Relaxed surfaces of Se2Cu2SIn (P-3m1)

Miller indices refer to the conventional cell with roughly a = 4.0 Å, c = 18.9 Å. A slab's termination, or an adsorbate's site, needn't be the most stable one. Unless it was free, the lattice is the bulk crystal's, which may come from another functional.

A (0001) slab (4 Cu, 2 In, 2 S and 4 Se atoms), relaxed in r2SCAN with the first 4 atoms held:
12
Lattice="4.0413 0 0 -2.0206 3.4998 0 0 0 30.7824" pbc="T T F"
Cu 2.021 1.167 13.573
Se 0 0 14.179
Se 0 0 16.603
Cu 0 2.333 17.21
Cu 2.021 1.167 7.586
Se 0 2.333 7.578
In 0 2.333 10.161
S 2.021 1.167 11.268
S 0 2.333 19.514
In 2.021 1.167 20.622
Se 2.021 1.167 23.204
Cu 0 2.333 23.197

A (01-11) slab (12 Cu, 6 In, 6 S and 12 Se atoms), relaxed in r2SCAN with the first 12 atoms held:
36
Lattice="4.0413 0 0 -2.0206 19.0923 0 0 0 23.8905" pbc="T T F"
In 0 14.163 10.611
Se 0 11.618 11.085
Cu 2.021 17.732 11.132
Cu 0 8.937 11.585
S 2.021 15.466 11.554
Se 2.021 1.833 11.723
Se 0 18.543 12.167
S 0 4.909 12.336
Cu 2.021 11.438 12.305
Cu 0 2.643 12.759
Se 2.021 8.758 12.805
In 2.021 6.212 13.28
In 2.021 13.898 6.5
Se 2.021 11.159 7.567
S 0 14.812 8.253
Se 0 1.377 8.398
Cu 0 16.985 8.469
Cu 0 10.968 8.739
Cu 2.021 9.192 8.818
Se 2.021 18.126 8.791
S 2.021 4.436 8.859
Cu 2.021 2.196 9.349
Se 0 8.087 9.377
In 0 5.495 9.807
In 2.021 14.881 14.083
Se 2.021 12.288 14.513
Cu 0 18.179 14.541
S 0 15.939 15.031
Se 0 2.249 15.099
Cu 0 11.184 15.073
Cu 2.021 9.407 15.152
Cu 2.021 3.39 15.421
Se 2.021 18.998 15.492
S 2.021 5.564 15.638
Se 0 9.217 16.324
In 0 6.477 17.391
